Relaxed structures from a DFT study of interstitial H near the interface of amorphous Al2O3 on amorphous In3GaZn2O8

They can include metastable forms and reference structures, such as a clean host or a free molecule. Learned potentials proposed many of the starting structures, and made any amorphous part.

A periodic cell (Al52Ga10HIn30O158Zn20, charge +1), relaxed in r2SCAN:
271
Lattice="11 0 0 0 11 0 0 0 26.1985" pbc="T T T"
O 7.541 9.481 0.242
O 0.349 10.063 0.203
In 8.208 3.533 0.471
O 5.521 7.142 0.598
In 2.571 3.733 0.663
Zn 3.618 0.338 0.791
Zn 6.976 0.258 0.815
O 9.237 5.189 1.014
Ga 5.725 5.269 1.07
In 3.45 7.446 1.111
In 9.398 9.098 1.091
O 5.984 3.179 1.15
O 1.303 7.732 1.16
O 3.855 5.208 1.431
In 0.107 6.012 1.454
Zn 0.048 2.412 1.644
O 9.179 2.227 1.72
O 3.279 9.664 1.733
O 3.295 2.032 1.913
Zn 1.342 9.713 1.966
O 1.037 3.975 2.275
O 5.863 0.116 2.407
O 9.459 7.489 2.417
O 0.868 0.783 2.567
O 8.86 10.519 2.567
Zn 8.473 5.735 2.737
In 5.337 2.111 2.805
O 6.54 5.638 2.752
O 3.926 7.254 3.167
Zn 4.124 5.187 3.439
Ga 10.328 0.08 3.523
Ga 2.344 1.534 3.48
Zn 8.876 2.72 3.557
O 0.576 6.503 3.628
O 0.253 9.433 3.639
In 4.279 9.441 3.579
O 7.166 1.96 3.946
O 9.448 4.499 4.021
Ga 10.201 7.732 4.136
O 4.724 3.524 4.2
O 6.161 8.913 4.183
In 7.266 10.694 4.153
O 3.57 0.372 4.265
In 0.654 4.425 4.333
Zn 2.314 7.118 4.318
O 10.054 1.497 4.612
In 6.428 6.885 4.59
O 2.659 5.283 4.837
O 1.777 2.573 4.89
O 8.55 7.125 5.018
O 2.954 8.717 5.232
Zn 1.186 9.487 5.388
In 6.316 2.876 5.636
O 8.853 10.157 5.568
O 6.857 4.994 5.687
O 10.855 8.094 5.911
O 6.342 0.478 5.984
Zn 4.311 0.498 6.051
In 8.966 4.986 6.076
In 3.142 3.897 6.218
O 0.117 4.84 6.321
O 5.157 6.93 6.276
In 9.168 1.035 6.483
Zn 1.184 1.587 6.528
O 4.514 2.374 6.611
O 8.138 2.946 6.747
In 8.886 8.41 6.865
O 1.189 10.657 6.87
Zn 0.393 6.565 7.084
In 3.891 8.253 7.144
Zn 5.868 5.48 7.327
O 10.62 1.984 7.521
O 4.295 10.3 7.617
O 2.125 2.835 7.743
O 9.368 6.425 7.664
O 1.793 7.757 7.88
O 7.167 8.733 8.003
In 6.431 10.752 8.005
O 4.174 4.718 8.079
Ga 0.937 9.468 8.223
O 8.362 0.542 8.385
In 4.001 2.541 8.705
O 10.18 9.147 8.791
O 5.951 1.709 8.907
In 7.786 2.768 8.852
O 6.833 4.816 8.919
In 0.382 3.022 9.102
Zn 8.638 5.596 9.26
O 4.372 8.032 9.259
O 9.446 3.85 9.713
Zn 2.285 7.497 9.829
O 1.81 9.653 9.849
In 6.567 8.171 9.942
In 3.945 10.115 9.869
O 3.248 1.085 10.01
In 4.826 5.201 10.056
In 9.269 0.069 10.177
O 6.068 10.219 10.2
Ga 10.162 8.043 10.339
O 10.845 1.353 10.396
O 1.826 3.733 10.404
O 8.507 7.194 10.421
O 0.535 6.898 10.629
Zn 1.483 0.435 10.668
O 4.634 3.246 10.719
Zn 5.962 1.63 10.913
O 7.956 1.669 10.876
O 3.205 6.299 11.068
O 6.02 6.483 11.167
O 9.855 9.507 11.518
Ga 3.002 2.735 11.56
In 9.246 2.949 11.846
In 1.428 5.299 11.857
O 3.728 9.535 12.004
Zn 7.879 6.366 12.145
O 2.101 1.28 12.328
In 4.485 7.479 12.294
O 10.827 4.029 12.459
O 7.977 4.524 12.639
O 6.253 8.58 12.649
O 5.297 1.239 12.676
Zn 5.514 10.353 12.753
O 2.89 4.06 12.85
O 10.008 1.399 13.288
Ga 9.919 8.949 13.291
O 8.7 7.548 13.506
Ga 0.827 1.441 13.597
In 2.449 9.48 13.635
O 0.621 8.373 13.732
O 3.396 7.546 14.003
O 0.929 5.649 14.065
Ga 5.875 2.052 14.19
Al 10.951 4.223 14.188
O 5.666 3.899 14.254
Al 7.503 4.202 14.303
Zn 3.832 4.492 14.357
O 7.685 2.407 14.486
In 7.13 8.522 14.553
O 6.327 10.458 14.65
O 1.287 10.945 14.574
O 0.915 2.867 14.749
O 9.39 9.915 14.807
Al 0.751 7.096 14.957
O 9.463 4.466 15.142
In 9.145 1.071 15.193
O 7.275 5.686 15.381
O 3.054 9.403 15.725
Al 3.627 7.652 15.84
O 5.229 1.583 15.923
O 4.03 5.778 15.887
O 10.208 7.258 15.869
O 5.611 7.692 15.929
Al 8.957 5.993 15.981
O 1.916 6.915 16.241
Al 6.125 0.073 16.261
O 2.989 3.532 16.29
Al 9.753 8.963 16.296
Al 1.794 10.53 16.259
Al 5.744 5.867 16.383
Al 1.215 2.646 16.505
O 8.071 8.451 16.612
O 10.368 2.056 16.706
Al 2.364 5.208 16.679
O 7.815 0.386 16.766
O 2.039 1.143 16.881
Al 4.521 2.88 16.947
O 0.26 9.734 16.945
O 0.633 4.33 17.037
O 5.701 4.205 17.236
Al 9.759 3.616 17.331
O 5.479 9.875 17.385
Al 6.516 8.307 17.462
O 8.871 5.202 17.58
O 8.001 2.91 17.822
O 3.854 7.769 17.861
O 6.596 6.435 17.976
Al 7.239 4.498 18.101
O 2.564 10.272 18.233
Al 7.917 1.236 18.295
Al 4.063 9.427 18.322
O 2.534 5.322 18.439
O 4.183 2.039 18.45
Al 2.497 1.143 18.706
Al 0.806 9.646 18.681
O 1.411 2.598 18.802
Al 2.684 6.987 18.925
Al 1.08 4.398 19.05
O 6.467 0.652 19.164
O 10.171 3.522 19.153
O 1.305 8.027 19.167
O 6.824 8.618 19.22
O 10.123 9.125 19.301
O 9.294 0.919 19.368
O 0.025 5.788 19.44
Al 10.856 1.888 19.521
O 0.756 0.241 19.561
Al 7.195 6.907 19.665
Al 5.019 1.492 19.925
O 7.451 4.72 19.891
Al 9.42 5.063 19.916
Al 10.64 7.469 19.909
O 8.891 6.827 20.027
O 4.506 9.419 20.128
Al 6.359 10.034 20.291
Al 9.448 10.396 20.278
O 3.314 0.913 20.407
H 6.874 2.959 20.36
O 3.418 6.819 20.529
O 6.053 2.877 20.888
O 1.806 4.343 20.892
O 5.926 6.497 20.854
O 7.935 10.28 21.095
O 0.4 1.944 21.271
Al 4.777 7.837 21.276
O 5.53 0.447 21.376
Al 6.114 4.808 21.371
Al 0.914 0.232 21.474
O 2.031 9.851 21.538
Al 3.739 10.505 21.492
O 9.818 4.665 21.606
Al 2.922 5.523 21.602
O 0.114 7.459 21.629
O 10.374 10.447 21.758
O 6.125 8.843 21.941
Al 1.33 3.136 22.085
O 4.373 4.561 22.112
Al 6.543 1.554 22.445
Al 1.66 8.191 22.389
Al 0.088 5.787 22.503
O 3.591 8.312 22.582
O 8.161 2.301 22.726
Al 7.511 9.589 22.666
O 7.165 4.911 22.845
O 1.875 6.326 22.781
O 2.739 2.472 23
Al 8.831 4.205 23.003
O 0.599 4.085 23.338
O 3.941 10.943 23.291
O 1.005 0.463 23.431
Al 10.407 10.025 23.449
Al 4.124 3.453 23.509
O 8.933 8.925 23.482
O 6.905 0.052 23.557
O 5.566 2.442 23.648
O 9.745 5.906 23.729
Al 2.632 0.917 23.884
O 0.708 8.833 23.862
O 4.931 6.38 24.021
Al 4.078 7.857 24.207
Al 8.662 1.662 24.326
Al 6.5 5.776 24.27
Al 9.188 7.397 24.42
Al 5.33 10.749 24.382
O 9.827 0.357 24.589
O 9.344 3.409 24.62
O 7.49 7.136 24.845
O 5.309 9.052 24.831
Al 0.083 3.862 24.991
O 3.993 3.403 25.289
O 2.757 7.998 25.34
Al 0.537 0.604 25.383
O 2.351 0.635 25.561
O 7.457 1.811 25.634
Al 5.67 2.588 25.58
O 6.563 4.61 25.588
Al 0.975 8.401 25.627
O 5.17 0.771 25.818
O 10.217 7.774 25.788
O 0.445 2.334 25.87
Al 6.5 8.223 25.858
O 1.025 4.968 25.98

A periodic cell (Al52Ga10HIn30O158Zn20, net moment 1 μB), relaxed in r2SCAN:
271
Lattice="11 0 0 0 11 0 0 0 26.1985" pbc="T T T"
O 7.537 9.481 0.246
O 0.327 10.068 0.21
In 8.235 3.526 0.408
O 5.541 7.173 0.634
In 2.554 3.751 0.653
Zn 6.931 0.241 0.819
Zn 3.591 0.34 0.774
O 9.217 5.191 1.023
Ga 5.729 5.281 1.055
In 3.462 7.46 1.105
In 9.39 9.107 1.084
O 5.967 3.198 1.156
O 1.307 7.733 1.157
O 3.851 5.225 1.423
In 0.086 6.028 1.427
Zn 0.046 2.419 1.631
O 9.178 2.245 1.716
O 3.268 9.677 1.742
O 3.288 2.036 1.914
Zn 1.333 9.715 1.961
O 1.034 3.981 2.272
O 5.848 0.113 2.435
O 9.445 7.496 2.418
O 0.861 0.79 2.566
O 8.853 10.521 2.576
Zn 8.456 5.733 2.732
In 5.33 2.123 2.799
O 6.521 5.638 2.765
O 3.928 7.268 3.168
Zn 4.13 5.195 3.426
Ga 10.325 0.092 3.515
Ga 2.338 1.541 3.475
Zn 8.868 2.732 3.541
O 0.57 6.513 3.621
O 0.246 9.441 3.639
In 4.282 9.457 3.574
O 7.16 1.97 3.944
O 9.441 4.508 4.024
Ga 10.195 7.738 4.13
O 4.712 3.529 4.208
O 6.154 8.924 4.211
In 7.266 10.701 4.155
O 3.549 0.373 4.277
In 0.65 4.438 4.322
Zn 2.311 7.126 4.302
O 10.043 1.505 4.609
In 6.421 6.891 4.587
O 2.659 5.292 4.83
O 1.772 2.581 4.887
O 8.545 7.133 5.022
O 2.95 8.721 5.231
Zn 1.184 9.494 5.383
In 6.316 2.881 5.635
O 8.848 10.162 5.577
O 6.856 4.998 5.69
O 10.852 8.1 5.909
O 6.343 0.489 5.986
Zn 4.31 0.503 6.051
In 8.964 4.992 6.074
In 3.147 3.895 6.2
O 0.117 4.847 6.314
O 5.157 6.931 6.279
In 9.168 1.043 6.48
Zn 1.182 1.593 6.523
O 4.517 2.377 6.615
O 8.136 2.951 6.75
In 8.884 8.412 6.861
O 1.186 10.662 6.869
Zn 0.395 6.57 7.076
In 3.89 8.259 7.136
Zn 5.868 5.481 7.328
O 10.621 1.99 7.52
O 4.297 10.304 7.614
O 2.127 2.842 7.736
O 9.37 6.428 7.665
O 1.792 7.761 7.877
O 7.168 8.735 8.002
In 6.433 10.756 8.002
O 4.176 4.72 8.08
Ga 0.938 9.472 8.222
O 8.364 0.545 8.383
In 3.999 2.547 8.705
O 10.182 9.154 8.794
O 5.953 1.712 8.909
In 7.788 2.769 8.855
O 6.837 4.819 8.921
In 0.387 3.025 9.103
Zn 8.644 5.596 9.262
O 4.374 8.037 9.252
O 9.45 3.849 9.71
Zn 2.292 7.501 9.824
O 1.813 9.654 9.848
In 6.57 8.173 9.939
In 3.951 10.114 9.871
O 3.253 1.082 10.002
In 4.832 5.199 10.057
In 9.276 0.066 10.171
O 6.074 10.22 10.194
Ga 10.167 8.047 10.343
O 10.852 1.349 10.388
O 1.842 3.738 10.394
O 8.512 7.198 10.418
O 0.539 6.899 10.62
Zn 1.492 0.438 10.67
O 4.64 3.244 10.72
Zn 5.965 1.62 10.915
O 7.962 1.662 10.873
O 3.212 6.304 11.06
O 6.026 6.487 11.162
O 9.861 9.511 11.519
Ga 3.007 2.745 11.566
In 9.247 2.936 11.856
In 1.436 5.304 11.852
O 3.735 9.531 12.004
Zn 7.886 6.371 12.146
O 2.105 1.29 12.324
In 4.494 7.475 12.298
O 10.847 4.005 12.435
O 7.97 4.519 12.607
O 5.305 1.232 12.68
O 6.257 8.579 12.658
O 2.906 4.075 12.848
Zn 5.519 10.349 12.78
O 10.016 1.39 13.298
Ga 9.922 8.96 13.298
O 8.704 7.558 13.497
Ga 0.835 1.436 13.603
In 2.457 9.469 13.638
O 0.625 8.376 13.724
O 0.915 5.659 14.027
O 3.4 7.53 13.999
Ga 5.887 2.046 14.197
O 5.678 3.893 14.239
Al 10.961 4.218 14.164
Al 7.522 4.203 14.284
Zn 3.843 4.48 14.37
O 7.699 2.404 14.462
In 7.134 8.514 14.57
O 1.312 10.945 14.574
O 0.936 2.875 14.737
O 6.342 10.458 14.663
O 9.402 9.916 14.818
Al 0.752 7.092 14.947
O 9.453 4.479 15.065
In 9.142 1.071 15.214
O 7.279 5.694 15.352
O 3.069 9.39 15.712
Al 3.639 7.641 15.845
O 5.236 1.573 15.922
O 4.042 5.771 15.894
O 10.209 7.253 15.857
O 5.618 7.684 15.926
Al 8.966 5.976 15.957
O 1.921 6.899 16.222
Al 6.137 0.065 16.283
O 3.003 3.531 16.281
Al 9.763 8.957 16.309
Al 1.823 10.525 16.265
Al 5.762 5.857 16.381
Al 1.229 2.644 16.499
O 8.077 8.457 16.619
O 10.393 2.061 16.688
Al 2.369 5.201 16.686
O 7.818 0.398 16.787
O 2.06 1.144 16.876
Al 4.532 2.872 16.95
O 0.284 9.723 16.933
O 0.642 4.326 17.026
O 5.724 4.187 17.216
Al 9.773 3.596 17.359
O 5.49 9.85 17.386
O 8.882 5.181 17.543
Al 6.529 8.281 17.481
O 8.032 2.897 17.79
O 3.855 7.756 17.862
O 6.602 6.421 17.957
Al 7.253 4.466 18.104
O 2.587 10.261 18.212
Al 7.902 1.246 18.338
Al 4.082 9.411 18.341
O 2.539 5.313 18.444
O 4.195 2.044 18.451
Al 2.534 1.141 18.708
Al 0.829 9.63 18.669
O 1.425 2.591 18.795
Al 2.7 6.973 18.943
Al 1.092 4.387 19.072
O 6.446 0.627 19.156
O 10.185 3.504 19.163
O 1.317 8.011 19.161
O 6.807 8.57 19.241
O 9.345 0.857 19.304
O 10.141 9.102 19.267
O 0.023 5.769 19.443
Al 10.878 1.863 19.509
O 0.791 0.224 19.55
Al 7.189 6.835 19.685
O 7.465 4.771 19.862
Al 9.412 5.054 19.939
Al 10.646 7.452 19.903
Al 5.053 1.58 19.967
O 8.902 6.829 20.029
O 4.51 9.394 20.138
Al 6.356 10.03 20.28
Al 9.456 10.357 20.253
O 3.329 0.914 20.403
H 8.093 2.385 20.396
O 3.403 6.809 20.551
O 1.809 4.337 20.901
O 5.904 6.433 20.869
O 5.848 2.884 20.982
O 7.947 10.248 21.066
O 0.41 1.924 21.261
Al 6.098 4.682 21.323
Al 4.796 7.804 21.296
O 5.548 0.407 21.384
Al 0.931 0.212 21.452
O 2.056 9.848 21.549
Al 3.771 10.518 21.48
O 9.805 4.654 21.625
Al 2.907 5.526 21.646
O 0.119 7.455 21.621
O 10.388 10.424 21.729
O 6.135 8.825 21.971
Al 1.334 3.118 22.085
O 4.326 4.616 22.222
Al 6.472 1.722 22.306
Al 1.668 8.177 22.391
Al 0.073 5.778 22.518
O 3.592 8.286 22.589
O 8.128 2.323 22.723
Al 7.524 9.606 22.655
O 7.146 4.883 22.831
O 1.847 6.324 22.81
O 2.726 2.433 23.006
Al 8.792 4.132 22.99
O 0.599 4.062 23.335
O 3.953 10.934 23.293
O 0.981 0.435 23.431
Al 10.419 10.02 23.428
Al 4.103 3.425 23.519
O 8.943 8.921 23.471
O 6.999 0.104 23.576
O 5.548 2.408 23.695
O 9.765 5.903 23.756
Al 2.617 0.874 23.878
O 0.707 8.822 23.862
O 4.954 6.441 24.111
Al 6.505 5.772 24.244
Al 4.096 7.913 24.219
Al 8.503 1.508 24.275
Al 9.198 7.397 24.417
Al 5.378 10.809 24.354
O 9.8 0.332 24.574
O 9.312 3.378 24.618
O 7.505 7.128 24.846
O 5.337 9.106 24.826
Al 0.045 3.848 24.973
O 3.97 3.398 25.304
Al 0.502 0.607 25.367
O 2.77 8.051 25.353
O 2.322 0.615 25.555
Al 5.649 2.592 25.599
O 6.559 4.614 25.583
Al 0.976 8.411 25.625
O 7.426 1.79 25.669
O 5.155 0.769 25.835
O 10.22 7.772 25.799
Al 6.503 8.222 25.835
O 0.435 2.331 25.867
O 0.99 4.957 25.972

A periodic cell (Al52Ga10HIn30O158Zn20, net moment 1 μB), relaxed in r2SCAN:
271
Lattice="11 0 0 0 11 0 0 0 26.1985" pbc="T T T"
O 7.532 9.472 0.235
O 0.314 10.052 0.195
In 8.218 3.523 0.407
In 2.543 3.768 0.64
O 5.527 7.159 0.592
Zn 6.934 0.238 0.822
Zn 3.569 0.357 0.766
O 9.201 5.198 0.994
Ga 5.721 5.275 1.044
In 3.457 7.468 1.094
O 1.304 7.721 1.142
In 9.38 9.095 1.09
O 5.96 3.195 1.153
O 3.844 5.233 1.406
In 0.08 6.016 1.429
Zn 0.04 2.445 1.627
O 9.172 2.259 1.718
O 3.259 9.687 1.725
O 3.281 2.057 1.891
Zn 1.323 9.703 1.953
O 1.016 4.021 2.259
O 5.852 0.131 2.43
O 9.442 7.492 2.427
O 0.856 0.803 2.544
O 8.852 10.53 2.565
O 6.513 5.648 2.749
Zn 8.448 5.736 2.716
In 5.319 2.134 2.815
O 3.937 7.286 3.15
Ga 2.337 1.546 3.45
Zn 4.145 5.228 3.41
Ga 10.325 0.108 3.504
Zn 8.875 2.755 3.547
O 0.574 6.539 3.636
O 0.242 9.453 3.629
In 4.295 9.483 3.554
O 7.159 1.996 3.943
O 9.445 4.537 4.022
Ga 10.19 7.754 4.146
O 4.711 3.562 4.214
O 6.17 8.945 4.179
In 7.275 10.722 4.159
O 3.593 0.422 4.254
In 0.652 4.468 4.336
Zn 2.326 7.156 4.303
O 10.036 1.513 4.607
In 6.429 6.921 4.585
O 1.776 2.603 4.847
O 2.663 5.323 4.816
O 8.546 7.16 5.046
O 2.997 8.746 5.221
Zn 1.209 9.486 5.36
In 6.356 2.907 5.65
O 8.849 10.17 5.59
O 6.848 5.025 5.692
O 10.859 8.133 5.921
Zn 4.343 0.525 6.043
O 6.39 0.52 6.012
In 3.209 3.894 6.125
In 8.963 5.055 6.071
O 0.109 4.855 6.35
O 5.245 7.04 6.337
In 9.138 1.061 6.479
Zn 1.236 1.568 6.463
O 4.558 2.393 6.614
O 8.192 3.008 6.769
O 1.321 10.656 6.833
In 8.868 8.462 6.907
Zn 0.412 6.606 7.076
In 3.927 8.338 7.164
Zn 5.892 5.537 7.339
O 10.689 1.813 7.532
O 4.317 10.382 7.648
O 2.15 2.877 7.655
O 9.384 6.492 7.67
O 1.827 7.812 7.869
O 4.216 4.756 8.084
In 6.436 10.841 8.064
O 7.223 8.845 8.17
Ga 0.953 9.52 8.2
O 8.365 0.642 8.426
In 4.006 2.618 8.692
O 10.205 9.233 8.825
O 5.96 1.818 8.931
In 7.816 2.839 8.881
In 0.385 3.078 8.94
O 6.886 4.874 8.94
Zn 8.662 5.702 9.269
O 4.394 8.165 9.344
O 9.534 3.958 9.695
Zn 2.384 7.585 9.787
O 1.806 9.749 9.836
In 3.926 10.231 9.906
O 3.18 1.202 10.025
In 4.937 5.22 10.057
In 6.622 8.343 10.142
In 9.257 0.137 10.228
O 1.801 3.704 10.298
O 6.023 10.425 10.281
Ga 10.214 8.135 10.374
O 10.792 1.514 10.467
O 8.576 7.256 10.492
O 0.621 7.005 10.597
Zn 1.392 0.48 10.66
O 4.625 3.295 10.755
O 8.007 1.809 10.914
Zn 6.016 1.721 10.962
O 3.268 6.306 11.003
O 6.085 6.489 11.238
Ga 2.967 2.689 11.491
In 1.463 5.313 11.588
O 9.983 9.561 11.625
In 9.483 3.031 11.772
Zn 7.932 6.303 12.146
O 3.676 9.594 12.057
In 4.491 7.531 12.238
O 2.061 1.252 12.33
O 6.24 8.728 12.487
O 10.885 4.37 12.586
O 8.133 4.488 12.71
O 5.357 1.433 12.78
O 2.694 4.031 12.76
Zn 5.426 10.504 12.78
O 10.02 1.525 13.358
Ga 9.921 8.897 13.375
O 8.636 7.567 13.511
Ga 0.843 1.327 13.648
In 2.353 9.31 13.637
O 0.534 8.131 13.927
O 3.398 7.474 13.953
Ga 5.87 2.35 14.265
Al 0.22 4.162 14.276
O 5.426 4.151 14.437
Al 8.128 4.26 14.437
Zn 3.476 4.402 14.35
In 7.032 8.495 14.453
O 6.292 10.407 14.612
O 1.216 10.795 14.575
O 7.655 2.563 14.706
O 1.057 2.722 14.807
O 1.25 5.435 14.852
O 9.364 9.909 14.877
In 9.129 1.107 15.24
O 9.724 4.215 15.23
Al 0.663 7.026 15.324
O 7.432 5.619 15.389
O 3.109 9.366 15.676
Al 5.643 5.425 15.77
O 3.883 5.749 15.824
O 5.615 7.48 15.773
Al 3.655 7.604 15.805
O 5.22 1.599 15.916
Al 6.069 0.048 16.198
O 10.097 7.211 16.172
O 2.966 3.481 16.338
Al 1.821 10.435 16.26
Al 9.707 8.982 16.376
O 1.955 7.104 16.514
Al 1.3 2.568 16.597
Al 2.273 5.23 16.577
Al 8.45 6.489 16.635
O 7.987 8.319 16.649
O 7.752 0.367 16.757
O 10.361 2.043 16.763
O 2.069 1.038 16.906
Al 4.479 2.833 16.995
O 0.271 9.691 16.953
Al 9.987 3.782 17.06
O 0.694 4.287 17.139
O 5.668 4.183 17.161
O 5.456 9.794 17.275
Al 6.276 8.118 17.455
O 8.81 5.002 17.584
O 6.872 6.396 17.912
O 4.107 7.73 17.902
Al 7.109 4.485 18.142
O 7.681 2.749 18.24
O 2.587 10.162 18.234
Al 7.758 1.003 18.385
O 2.627 5.283 18.371
Al 4.128 9.418 18.369
O 4.158 1.988 18.492
Al 0.84 9.555 18.68
Al 2.483 1.054 18.752
O 1.371 2.55 18.766
H 8.563 2.941 18.753
Al 2.783 6.952 18.836
O 9.908 3.351 19.079
Al 1.268 4.367 19.071
O 1.347 7.926 19.15
O 6.315 0.429 19.181
O 6.711 8.506 19.216
O 9.248 0.746 19.306
O 10.157 9.023 19.262
Al 10.783 1.809 19.431
O 0.047 5.617 19.428
O 0.766 0.193 19.5
Al 7.214 6.821 19.708
O 7.419 4.766 19.895
Al 9.4 4.962 19.885
O 8.948 6.764 19.92
Al 10.697 7.347 19.863
Al 5.01 1.504 20.013
O 4.473 9.356 20.167
Al 6.304 9.927 20.337
Al 9.432 10.254 20.259
O 3.275 0.851 20.44
O 3.408 6.764 20.505
O 1.879 4.26 20.861
O 5.902 6.404 20.862
O 5.868 2.812 20.967
O 7.922 10.144 21.064
O 0.374 1.907 21.193
Al 6.095 4.635 21.316
Al 4.774 7.748 21.289
Al 0.903 0.198 21.428
O 5.511 0.355 21.43
O 1.993 9.797 21.514
Al 3.72 10.435 21.522
O 9.783 4.62 21.592
Al 2.923 5.493 21.616
O 0.097 7.396 21.591
O 10.366 10.399 21.716
Al 1.319 3.072 22.05
O 6.115 8.773 21.976
O 4.335 4.573 22.197
Al 6.459 1.671 22.317
Al 1.636 8.14 22.367
Al 0.053 5.74 22.502
O 3.565 8.286 22.561
O 8.123 2.278 22.68
Al 7.5 9.565 22.682
O 7.136 4.848 22.822
O 1.841 6.283 22.762
O 2.712 2.412 22.987
Al 8.768 4.082 22.952
O 0.581 4.03 23.292
O 3.906 10.892 23.316
O 0.963 0.422 23.39
Al 10.41 10.005 23.421
Al 4.093 3.395 23.506
O 8.937 8.897 23.471
O 6.978 0.076 23.571
O 5.533 2.375 23.69
O 9.765 5.88 23.743
O 0.688 8.79 23.84
Al 2.585 0.865 23.873
O 4.949 6.444 24.033
Al 6.49 5.758 24.223
Al 4.087 7.911 24.196
Al 8.509 1.516 24.266
Al 9.196 7.37 24.417
Al 5.355 10.805 24.356
O 9.791 0.321 24.56
O 9.293 3.354 24.581
O 7.495 7.112 24.825
O 5.335 9.094 24.805
Al 0.026 3.842 24.944
O 3.958 3.391 25.286
O 2.761 8.041 25.329
Al 0.472 0.602 25.38
O 2.286 0.621 25.548
Al 5.638 2.587 25.597
O 6.534 4.598 25.56
Al 0.964 8.394 25.614
O 7.42 1.784 25.655
O 5.139 0.766 25.832
O 10.211 7.756 25.796
Al 6.502 8.214 25.819
O 0.393 2.328 25.852
O 0.974 4.951 25.938
